Relaxed structures from a DFT study of these cases:
- an O vacancy with added 2 H near the interface of amorphous Al2O3 on amorphous In3GaZn2O8
- an O vacancy near the interface of amorphous Al2O3 on amorphous In3GaZn2O8

They can include metastable forms and reference structures, such as a clean host or a free molecule. Learned potentials proposed many of the starting structures, and made any amorphous part.

A periodic cell (Al52Ga10H2In30O157Zn20, charge +4), relaxed in r2SCAN:
271
Lattice="11 0 0 0 11 0 0 0 26.1985" pbc="T T T"
O 0.336 10.122 0.217
In 8.304 3.485 0.312
O 7.532 9.465 0.274
In 2.558 3.801 0.585
O 5.587 7.136 0.593
Zn 6.826 0.211 0.737
Zn 3.555 0.392 0.756
O 9.286 5.153 0.979
Ga 5.769 5.263 1.008
O 6.005 3.224 1.129
In 3.52 7.479 1.076
In 9.402 9.141 1.088
O 1.368 7.787 1.185
O 3.892 5.23 1.41
In 0.124 6.088 1.378
Zn 0.069 2.553 1.525
O 9.22 2.229 1.695
O 3.311 9.717 1.725
O 3.339 2.084 1.924
Zn 1.376 9.735 1.934
O 1.076 4.05 2.259
O 5.831 0.167 2.426
O 9.482 7.515 2.442
O 0.889 0.882 2.478
Zn 8.514 5.722 2.65
O 8.918 10.498 2.645
O 6.578 5.638 2.748
In 5.367 2.193 2.761
O 4.025 7.312 3.139
Ga 10.425 0.189 3.404
Ga 2.352 1.566 3.427
Zn 4.188 5.232 3.376
Zn 8.943 2.79 3.487
In 4.351 9.502 3.536
O 0.631 6.576 3.642
O 0.321 9.528 3.692
O 7.227 2.057 3.879
O 9.517 4.544 4.013
In 7.303 10.787 4.015
Ga 10.289 7.802 4.121
O 6.245 8.985 4.147
O 4.73 3.551 4.244
Zn 2.385 7.169 4.216
O 3.38 0.295 4.327
In 0.711 4.501 4.296
In 6.539 6.959 4.478
O 10.042 1.471 4.624
O 2.721 5.343 4.796
O 1.788 2.588 4.869
O 8.659 7.189 5.074
O 3.076 8.665 5.257
Zn 1.361 9.564 5.374
In 6.376 2.902 5.582
O 6.957 4.995 5.629
O 6.183 0.569 5.71
O 8.514 10.218 5.929
Zn 4.218 0.521 6.049
In 3.245 3.847 6.029
In 9.043 5.084 6.029
O 10.973 8.2 5.958
O 0.168 4.866 6.338
O 5.526 7.133 6.314
In 9.249 1.133 6.498
Zn 1.349 1.532 6.5
O 4.589 2.368 6.671
O 8.179 2.966 6.816
In 9.037 8.375 6.895
O 1.708 10.641 6.931
Zn 0.54 6.61 7.069
In 3.966 8.15 7.11
Zn 5.996 5.523 7.225
In 6.757 10.512 7.367
O 4.603 10.193 7.595
O 10.828 1.529 7.673
O 2.149 2.949 7.661
O 9.505 6.464 7.719
O 4.24 4.835 7.909
O 1.94 7.795 7.99
O 7.453 8.792 8.252
Ga 1.204 9.543 8.297
O 8.236 0.65 8.389
In 4.033 2.822 8.675
In 7.667 2.746 8.878
In 0.393 3.037 8.931
O 6.848 4.87 8.941
O 10.418 9.358 8.883
O 5.751 1.621 9.153
Zn 8.687 5.602 9.23
O 4.623 7.635 9.153
O 9.515 3.852 9.634
In 4.346 10.764 9.591
In 4.855 5.559 9.826
O 2.278 9.796 9.903
O 3.143 1.397 10.019
Zn 2.558 7.707 9.966
In 6.534 8.167 9.984
In 9.33 0.139 10.068
O 1.754 3.769 10.324
Ga 10.168 8.149 10.328
O 8.535 7.221 10.421
O 10.858 1.448 10.505
O 0.638 7.129 10.616
Zn 1.503 0.473 10.691
O 4.626 3.609 10.755
O 5.852 9.997 10.782
O 7.969 1.784 10.884
Zn 6.014 2.13 11.086
O 3.215 6.268 11.137
Ga 2.965 2.789 11.424
In 1.327 5.382 11.549
O 5.99 6.54 11.511
O 9.893 9.589 11.55
In 9.439 3.007 11.742
Zn 7.949 6.32 12.105
O 2.079 1.391 12.373
H 5.735 7.95 12.381
O 8.034 4.477 12.491
O 10.901 4.285 12.557
O 5.205 1.397 12.677
Zn 5.762 10.546 12.71
O 2.92 4.142 12.793
In 4.478 5.574 12.823
O 5.58 8.599 13.108
Ga 9.838 8.955 13.306
O 9.952 1.554 13.365
O 8.446 7.736 13.367
Ga 0.75 1.29 13.61
H 4.4 7.967 13.596
O 0.466 8.021 13.71
In 2.249 9.101 13.719
O 3.541 7.423 13.784
O 5.628 4.168 13.926
Ga 5.746 2.283 14.181
Al 7.57 4.3 14.19
Al 10.938 4.173 14.302
O 7.535 2.541 14.536
Zn 2.728 3.58 14.505
O 1.248 10.737 14.461
O 6.449 10.579 14.591
In 7.05 8.552 14.682
O 0.928 2.745 14.787
O 1.165 5.352 14.76
O 9.411 9.929 14.83
O 9.363 4.58 14.935
In 8.946 1.103 15.209
Al 0.607 6.969 15.158
O 7.193 5.737 15.31
O 3.088 9.337 15.604
O 5.099 1.651 15.837
O 3.92 5.827 15.93
O 10.039 7.235 15.905
Al 8.842 5.927 16.009
O 5.54 7.691 15.959
Al 3.622 7.643 16.077
Al 6.039 0.128 16.227
O 1.856 7.125 16.337
Al 1.813 10.44 16.27
O 2.878 3.514 16.365
Al 5.657 5.834 16.374
Al 9.685 8.984 16.362
Al 2.212 5.282 16.576
O 7.981 8.543 16.646
O 10.226 2.055 16.674
Al 1.041 2.564 16.707
O 7.699 0.436 16.791
O 1.968 1.083 16.799
O 0.257 9.674 16.914
Al 4.443 2.877 17.002
O 0.451 4.271 17.099
O 5.656 4.165 17.171
O 5.4 9.886 17.322
Al 9.642 3.526 17.519
O 8.763 5.096 17.53
Al 6.443 8.287 17.517
O 7.915 2.849 17.921
O 6.539 6.401 17.947
O 3.848 7.793 17.931
Al 7.149 4.436 18.148
O 2.545 10.213 18.139
Al 7.81 1.184 18.398
O 4.113 1.978 18.442
O 2.413 5.338 18.352
Al 4.077 9.452 18.42
Al 2.444 1.064 18.721
O 1.311 2.533 18.693
Al 0.769 9.592 18.676
Al 2.646 6.961 18.952
Al 1.019 4.388 19.061
O 6.37 0.553 19.203
O 1.263 7.99 19.186
O 6.726 8.56 19.249
O 10.079 9.086 19.249
O 10.096 3.463 19.278
O 9.262 0.838 19.362
O 0.765 0.202 19.524
O 10.936 5.741 19.477
Al 10.798 1.822 19.575
Al 7.132 6.822 19.695
O 7.418 4.756 19.884
Al 10.589 7.435 19.937
Al 4.977 1.518 19.98
Al 9.34 5.053 20.039
O 8.838 6.83 20.045
O 4.469 9.377 20.176
Al 9.404 10.319 20.286
O 3.275 0.839 20.393
Al 6.31 9.983 20.365
O 3.391 6.771 20.523
O 1.817 4.276 20.819
O 5.828 2.837 20.921
O 5.866 6.403 20.873
O 7.912 10.2 21.111
O 0.411 1.896 21.262
Al 6.042 4.649 21.312
Al 4.766 7.757 21.316
O 5.484 0.368 21.435
Al 0.907 0.185 21.484
O 2.001 9.805 21.538
Al 3.713 10.447 21.538
Al 2.891 5.48 21.599
O 0.07 7.431 21.647
O 9.716 4.693 21.73
O 10.363 10.4 21.737
O 6.118 8.782 21.973
Al 1.361 3.091 22.06
O 4.306 4.572 22.182
Al 6.4 1.705 22.255
Al 1.643 8.15 22.396
O 8.093 2.164 22.648
Al 0.095 5.765 22.56
O 3.579 8.309 22.576
Al 7.526 9.507 22.693
O 7.113 4.791 22.798
O 1.873 6.317 22.755
Al 8.669 3.889 22.902
O 2.744 2.395 22.965
O 0.662 4.073 23.277
O 3.897 10.894 23.34
O 0.962 0.418 23.433
Al 10.429 9.992 23.446
Al 4.094 3.404 23.499
O 8.97 8.864 23.495
O 7.005 0.011 23.63
O 5.543 2.381 23.667
Al 2.586 0.884 23.9
O 0.715 8.8 23.878
O 10.091 5.919 24.009
O 5 6.448 24.024
Al 8.359 1.281 24.215
Al 6.535 5.743 24.203
Al 4.111 7.898 24.196
Al 5.346 10.776 24.357
O 9.257 3.445 24.532
Al 9.288 7.367 24.481
O 9.771 0.293 24.574
O 7.567 7.077 24.825
O 5.364 9.074 24.816
Al 10.952 4.097 24.878
O 3.989 3.411 25.278
O 2.799 8.055 25.345
Al 0.44 0.709 25.366
O 6.569 4.576 25.532
O 2.265 0.748 25.584
O 7.412 1.763 25.64
Al 5.666 2.62 25.568
Al 1.01 8.448 25.639
O 5.135 0.773 25.819
O 0.344 2.468 25.778
Al 6.55 8.186 25.8
O 1.044 5.039 25.947
O 10.254 7.807 25.886

A periodic cell (Al52Ga10H2In30O157Zn20, charge +2), relaxed in r2SCAN:
271
Lattice="11 0 0 0 11 0 0 0 26.1985" pbc="T T T"
O 0.36 10.139 0.211
In 8.289 3.519 0.318
O 7.533 9.473 0.267
In 2.538 3.767 0.602
O 5.563 7.136 0.595
Zn 6.871 0.22 0.81
Zn 3.568 0.379 0.772
O 9.281 5.189 0.965
Ga 5.74 5.253 1.03
O 5.977 3.205 1.143
In 3.495 7.469 1.094
In 9.398 9.157 1.11
O 1.35 7.79 1.189
O 3.862 5.219 1.412
In 0.123 6.083 1.419
Zn 0.034 2.519 1.577
O 9.172 2.272 1.706
O 3.289 9.707 1.731
O 3.308 2.069 1.929
Zn 1.351 9.757 1.956
O 1.05 4.031 2.278
O 9.447 7.525 2.441
O 5.825 0.149 2.456
O 0.856 0.859 2.52
Zn 8.491 5.737 2.647
O 8.866 10.555 2.6
O 6.561 5.625 2.732
In 5.344 2.167 2.787
O 3.966 7.284 3.157
Zn 4.103 5.199 3.39
Ga 10.357 0.173 3.468
Ga 2.327 1.565 3.453
Zn 8.866 2.783 3.513
O 0.577 6.561 3.643
In 4.308 9.483 3.553
O 0.262 9.508 3.664
O 7.176 1.995 3.95
O 9.456 4.55 4.005
Ga 10.216 7.789 4.142
O 6.199 8.935 4.112
In 7.278 10.722 4.12
O 4.695 3.544 4.235
O 3.422 0.319 4.313
In 0.649 4.474 4.32
Zn 2.328 7.153 4.256
In 6.459 6.915 4.49
O 10.05 1.55 4.604
O 2.659 5.321 4.814
O 1.767 2.591 4.887
O 8.57 7.184 5.057
O 3.001 8.688 5.255
Zn 1.252 9.533 5.367
In 6.319 2.893 5.618
O 6.883 4.994 5.626
O 8.768 10.217 5.661
O 6.231 0.463 5.9
O 10.887 8.168 5.948
In 8.969 5.082 6.031
Zn 4.222 0.469 6.057
In 3.186 3.86 6.099
O 0.094 4.868 6.336
O 5.357 7.06 6.278
In 9.187 1.112 6.459
Zn 1.256 1.558 6.517
O 4.531 2.332 6.627
O 8.131 2.976 6.784
In 8.889 8.457 6.864
O 1.465 10.639 6.903
Zn 0.415 6.606 7.085
In 3.888 8.159 7.128
Zn 5.932 5.516 7.245
O 10.715 1.737 7.614
O 2.136 2.889 7.708
O 9.377 6.501 7.68
O 4.359 10.22 7.698
O 4.204 4.759 7.922
In 6.467 10.798 7.858
O 1.84 7.758 7.977
O 7.266 8.889 8.164
Ga 1.025 9.483 8.233
O 8.315 0.641 8.368
In 4.025 2.672 8.669
O 10.254 9.267 8.817
In 7.716 2.8 8.866
O 6.807 4.898 8.925
O 5.874 1.623 8.989
In 0.39 3.037 9.029
Zn 8.648 5.618 9.227
O 4.509 7.66 9.176
O 9.457 3.865 9.652
In 3.963 10.323 9.796
In 4.752 5.498 9.854
In 6.479 8.138 9.939
O 1.942 9.7 9.896
Zn 2.337 7.579 9.995
In 9.316 0.105 10.078
O 3.176 1.253 10.054
Ga 10.108 8.113 10.325
O 1.784 3.818 10.352
O 8.449 7.238 10.392
O 10.839 1.419 10.477
O 4.632 3.474 10.648
O 0.49 6.975 10.606
O 5.812 10.03 10.637
Zn 1.454 0.441 10.818
O 7.933 1.705 10.852
Zn 5.952 1.828 10.978
O 3.172 6.251 11.181
Ga 2.981 2.78 11.397
O 5.972 6.47 11.461
O 9.863 9.584 11.5
In 9.319 2.933 11.762
In 1.315 5.361 11.765
Zn 7.945 6.347 12.112
H 5.8 7.844 12.329
O 2.042 1.484 12.387
O 10.902 3.981 12.448
O 8.063 4.512 12.539
O 5.192 1.354 12.666
O 3.057 4.087 12.808
Zn 5.309 10.413 12.791
In 4.53 5.594 12.899
O 5.745 8.524 13.04
Ga 9.946 9.003 13.282
O 9.932 1.509 13.376
O 8.575 7.722 13.362
In 2.522 9.56 13.388
Ga 0.734 1.389 13.642
H 4.448 7.888 13.661
O 0.634 8.343 13.665
O 5.68 4.138 13.973
O 0.99 5.615 14.027
O 3.744 7.255 13.972
Ga 5.809 2.242 14.13
Al 10.935 4.23 14.17
Al 7.594 4.291 14.228
O 7.587 2.518 14.526
Zn 2.839 3.497 14.498
O 1.22 10.899 14.53
In 7.142 8.587 14.636
O 6.349 10.535 14.592
O 0.969 2.886 14.793
O 9.374 9.933 14.812
Al 0.736 7.094 14.908
O 9.418 4.547 14.969
In 9.003 1.095 15.223
O 7.271 5.736 15.335
O 3.013 9.284 15.544
O 5.148 1.66 15.82
O 10.165 7.253 15.775
Al 3.643 7.599 15.921
Al 8.948 5.971 15.971
O 5.626 7.701 15.969
O 4.026 5.778 16.083
Al 6.05 0.122 16.213
O 1.895 6.902 16.181
Al 1.804 10.451 16.176
Al 9.764 8.957 16.291
O 2.962 3.498 16.368
Al 5.75 5.86 16.407
O 8.08 8.493 16.646
O 10.306 2.085 16.684
Al 1.113 2.59 16.683
Al 2.383 5.247 16.728
O 7.714 0.452 16.779
O 2.01 1.085 16.822
O 0.281 9.68 16.917
Al 4.551 2.888 16.991
O 0.595 4.33 17.053
O 5.764 4.16 17.196
O 5.45 9.895 17.345
Al 9.723 3.577 17.474
O 8.861 5.154 17.523
Al 6.519 8.307 17.492
O 8.014 2.885 17.903
O 3.827 7.79 17.88
O 6.612 6.408 17.979
Al 7.247 4.473 18.145
O 2.58 10.231 18.17
Al 7.861 1.218 18.372
O 4.178 1.999 18.432
Al 4.094 9.432 18.376
O 2.495 5.33 18.476
Al 2.5 1.075 18.687
O 1.375 2.561 18.702
Al 0.816 9.615 18.659
Al 2.697 6.991 18.977
Al 1.057 4.397 19.102
O 6.43 0.595 19.205
O 10.182 3.503 19.247
O 1.3 8.003 19.178
O 6.785 8.583 19.24
O 10.133 9.108 19.281
O 9.302 0.87 19.356
O 0.792 0.221 19.532
Al 10.852 1.842 19.549
O 10.985 5.767 19.494
Al 7.182 6.854 19.701
O 7.486 4.759 19.897
Al 10.637 7.463 19.944
Al 5.023 1.542 19.968
Al 9.392 5.075 20.044
O 8.885 6.85 20.074
O 4.508 9.384 20.159
Al 6.348 10.008 20.335
Al 9.443 10.351 20.282
O 3.318 0.87 20.384
O 3.424 6.802 20.558
O 5.865 2.857 20.932
O 1.828 4.3 20.869
O 5.907 6.419 20.87
O 7.944 10.226 21.104
O 0.433 1.918 21.258
Al 6.087 4.667 21.312
Al 4.802 7.781 21.323
O 5.52 0.383 21.424
Al 0.934 0.204 21.469
O 2.039 9.832 21.547
Al 3.752 10.479 21.515
Al 2.923 5.499 21.623
O 9.76 4.689 21.734
O 0.125 7.446 21.655
O 10.39 10.426 21.745
O 6.153 8.797 21.971
Al 1.369 3.103 22.088
O 4.34 4.583 22.189
Al 6.422 1.718 22.263
Al 1.682 8.17 22.41
Al 0.128 5.781 22.579
O 3.609 8.322 22.591
O 8.114 2.181 22.67
Al 7.553 9.533 22.682
O 7.144 4.809 22.813
O 1.908 6.33 22.789
Al 8.703 3.908 22.916
O 2.765 2.408 22.972
O 0.678 4.08 23.316
O 3.934 10.913 23.331
O 0.984 0.442 23.438
Al 10.454 10.012 23.449
Al 4.117 3.416 23.508
O 8.989 8.885 23.489
O 7.022 0.022 23.634
O 5.56 2.388 23.678
Al 2.615 0.89 23.897
O 0.741 8.823 23.883
O 10.087 5.953 23.995
O 5.01 6.445 24.029
Al 8.367 1.286 24.234
Al 6.547 5.749 24.22
Al 4.118 7.894 24.213
Al 5.366 10.775 24.372
Al 9.287 7.393 24.485
O 9.792 0.311 24.578
O 9.276 3.466 24.553
O 7.568 7.092 24.835
O 5.365 9.074 24.824
Al 10.97 4.086 24.917
O 3.991 3.407 25.286
Al 0.47 0.715 25.373
O 2.799 8.052 25.354
O 2.296 0.757 25.581
Al 5.661 2.599 25.59
O 6.566 4.586 25.555
O 7.42 1.771 25.653
Al 1.009 8.461 25.651
O 5.149 0.764 25.835
O 0.366 2.466 25.818
Al 6.544 8.19 25.82
O 10.247 7.848 25.882
O 1.045 5.045 25.973

A periodic cell (Al52Ga10H2In30O157Zn20, charge +3, net moment 1 μB), relaxed in r2SCAN:
271
Lattice="11 0 0 0 11 0 0 0 26.1985" pbc="T T T"
O 0.324 10.083 0.225
O 7.532 9.488 0.269
In 8.252 3.524 0.376
In 2.559 3.775 0.627
O 5.552 7.17 0.616
Zn 6.88 0.243 0.777
Zn 3.582 0.36 0.768
O 9.25 5.184 0.999
Ga 5.744 5.288 1.024
O 5.989 3.225 1.143
In 3.484 7.474 1.093
In 9.395 9.124 1.079
O 1.333 7.756 1.179
O 3.868 5.233 1.417
In 0.102 6.059 1.403
Zn 0.055 2.495 1.596
O 9.195 2.251 1.706
O 3.286 9.692 1.737
O 3.317 2.06 1.927
Zn 1.351 9.72 1.955
O 1.057 4.024 2.281
O 5.834 0.151 2.439
O 9.465 7.52 2.437
O 0.874 0.837 2.51
O 8.887 10.519 2.605
O 6.552 5.637 2.745
Zn 8.486 5.748 2.681
In 5.355 2.167 2.772
O 3.973 7.286 3.162
Ga 10.376 0.157 3.448
Ga 2.336 1.552 3.447
Zn 4.136 5.21 3.393
Zn 8.898 2.779 3.51
In 4.317 9.476 3.55
O 0.584 6.554 3.655
O 0.285 9.498 3.683
O 7.197 2.006 3.923
O 9.472 4.545 4.017
Ga 10.237 7.794 4.138
O 6.205 8.947 4.129
In 7.293 10.729 4.087
O 4.705 3.539 4.23
Zn 2.333 7.15 4.247
O 3.408 0.297 4.316
In 0.665 4.475 4.326
In 6.47 6.929 4.497
O 10.072 1.529 4.594
O 2.677 5.323 4.816
O 1.782 2.582 4.885
O 8.589 7.184 5.052
O 3.014 8.669 5.267
Zn 1.277 9.535 5.385
In 6.341 2.895 5.594
O 6.894 4.995 5.629
O 8.725 10.225 5.705
O 6.231 0.497 5.849
Zn 4.231 0.485 6.036
In 8.983 5.082 6.033
O 10.898 8.178 5.964
In 3.206 3.853 6.081
O 5.429 7.09 6.32
In 9.221 1.122 6.449
O 0.108 4.862 6.353
Zn 1.298 1.543 6.518
O 4.555 2.342 6.628
O 8.151 2.976 6.779
In 8.899 8.448 6.858
O 1.533 10.629 6.933
Zn 0.429 6.608 7.08
In 3.905 8.144 7.122
Zn 5.951 5.506 7.25
O 10.756 1.697 7.619
O 2.155 2.899 7.702
O 9.384 6.504 7.686
O 4.421 10.21 7.656
In 6.528 10.801 7.769
O 4.217 4.776 7.931
O 1.859 7.754 7.994
O 7.32 8.922 8.209
Ga 1.067 9.481 8.261
O 8.335 0.665 8.364
In 4.045 2.694 8.659
In 7.726 2.787 8.857
O 6.817 4.887 8.945
O 10.302 9.286 8.857
O 5.87 1.589 8.992
In 0.399 3.047 9.002
Zn 8.661 5.61 9.228
O 4.526 7.663 9.183
O 9.471 3.856 9.642
In 4.037 10.395 9.713
In 4.775 5.505 9.862
In 6.492 8.135 9.938
O 2.032 9.703 9.923
O 3.181 1.268 10.035
Zn 2.37 7.568 9.987
In 9.335 0.096 10.062
Ga 10.121 8.108 10.341
O 1.78 3.801 10.361
O 8.461 7.231 10.397
O 10.843 1.424 10.474
O 0.517 6.988 10.632
O 4.637 3.478 10.654
O 5.796 10.001 10.708
Zn 1.461 0.454 10.761
O 7.937 1.698 10.856
Zn 5.969 1.924 10.979
O 3.177 6.24 11.192
Ga 2.979 2.765 11.398
O 5.962 6.501 11.49
O 9.865 9.581 11.517
In 9.335 2.921 11.754
In 1.31 5.346 11.766
Zn 7.931 6.332 12.103
O 2.072 1.417 12.375
H 5.755 7.907 12.352
O 10.899 3.983 12.462
O 8.056 4.499 12.518
O 5.229 1.358 12.664
Zn 5.666 10.488 12.725
O 3.051 4.071 12.805
In 4.499 5.61 12.909
O 5.662 8.569 13.077
O 8.52 7.733 13.349
Ga 9.895 9 13.293
O 9.945 1.485 13.371
In 2.395 9.383 13.519
Ga 0.75 1.355 13.627
H 4.433 7.924 13.676
O 0.57 8.264 13.681
O 3.668 7.325 13.943
O 5.671 4.155 13.959
Ga 5.8 2.266 14.143
O 1.014 5.572 14.073
Al 10.934 4.199 14.192
Al 7.596 4.297 14.212
O 7.584 2.526 14.518
Zn 2.828 3.515 14.505
O 1.238 10.861 14.531
O 6.447 10.548 14.593
In 7.115 8.546 14.665
O 0.976 2.845 14.776
O 9.391 9.927 14.828
O 9.404 4.553 14.955
Al 0.688 7.034 14.955
In 8.993 1.089 15.217
O 7.254 5.745 15.32
O 3.025 9.29 15.563
O 5.151 1.648 15.818
O 10.13 7.244 15.799
O 4.002 5.778 16.034
Al 8.921 5.958 15.98
Al 3.627 7.595 15.957
O 5.596 7.69 15.962
Al 6.074 0.12 16.217
O 1.88 6.92 16.201
Al 1.813 10.459 16.224
Al 9.748 8.959 16.319
O 2.962 3.496 16.366
Al 5.729 5.846 16.397
O 8.056 8.493 16.65
O 10.298 2.091 16.663
Al 1.106 2.596 16.68
Al 2.354 5.24 16.724
O 7.731 0.447 16.788
O 2.007 1.098 16.818
O 0.281 9.677 16.917
Al 4.54 2.873 16.994
O 0.597 4.343 16.995
O 5.746 4.156 17.177
O 5.442 9.884 17.322
Al 9.695 3.562 17.466
O 8.837 5.141 17.522
Al 6.498 8.293 17.503
O 7.992 2.88 17.901
O 3.82 7.789 17.883
O 6.587 6.404 17.967
Al 7.22 4.465 18.148
O 2.578 10.233 18.142
Al 7.852 1.215 18.383
O 4.173 2 18.44
Al 4.093 9.437 18.378
O 2.49 5.329 18.47
Al 2.494 1.088 18.698
O 1.368 2.577 18.689
Al 0.808 9.619 18.665
Al 2.686 6.988 18.986
Al 1.056 4.402 19.116
O 6.412 0.592 19.188
O 10.18 3.504 19.218
O 1.295 8.011 19.175
O 6.759 8.575 19.243
O 10.12 9.114 19.261
O 9.301 0.874 19.352
O 10.976 5.777 19.449
O 0.798 0.231 19.515
Al 10.845 1.847 19.547
Al 7.164 6.843 19.706
O 7.468 4.772 19.888
Al 10.623 7.465 19.928
Al 5.024 1.554 19.988
Al 9.382 5.077 20.004
O 8.874 6.851 20.047
O 4.491 9.39 20.154
Al 6.331 10.012 20.335
Al 9.43 10.351 20.274
O 3.302 0.884 20.388
O 3.401 6.803 20.57
O 1.809 4.311 20.881
O 5.89 6.42 20.879
O 5.87 2.86 20.953
O 7.93 10.235 21.089
O 0.432 1.92 21.248
Al 6.085 4.665 21.333
Al 4.789 7.784 21.332
O 5.514 0.395 21.412
Al 0.931 0.206 21.468
O 2.032 9.832 21.534
Al 3.745 10.492 21.508
Al 2.903 5.508 21.648
O 0.106 7.45 21.638
O 9.794 4.664 21.665
O 10.383 10.428 21.728
O 6.133 8.817 21.974
Al 1.344 3.109 22.095
O 4.324 4.592 22.206
Al 6.462 1.709 22.298
Al 1.66 8.173 22.401
Al 0.076 5.781 22.557
O 3.584 8.316 22.593
O 8.131 2.283 22.678
Al 7.526 9.585 22.683
O 7.146 4.862 22.825
O 1.855 6.323 22.804
O 2.735 2.424 23
Al 8.758 4.057 22.968
O 0.621 4.069 23.329
O 3.93 10.927 23.313
O 0.977 0.438 23.423
Al 10.424 10.022 23.435
Al 4.105 3.417 23.515
O 8.955 8.916 23.487
O 7.002 0.097 23.587
O 5.552 2.405 23.685
O 9.832 5.903 23.833
Al 2.604 0.88 23.892
O 0.711 8.825 23.872
O 4.974 6.463 24.056
Al 6.52 5.783 24.226
Al 4.103 7.924 24.217
Al 8.48 1.472 24.254
Al 9.224 7.396 24.442
Al 5.369 10.815 24.352
O 9.798 0.33 24.58
O 9.3 3.365 24.589
O 7.522 7.132 24.845
O 5.347 9.113 24.826
Al 0.022 3.902 24.955
O 3.981 3.408 25.298
Al 0.482 0.636 25.381
O 2.778 8.054 25.354
O 2.3 0.645 25.57
Al 5.66 2.609 25.583
O 6.566 4.617 25.56
Al 0.989 8.427 25.632
O 7.422 1.794 25.657
O 5.15 0.782 25.834
O 0.422 2.373 25.848
O 10.238 7.777 25.833
Al 6.517 8.227 25.827
O 1.003 4.982 25.965
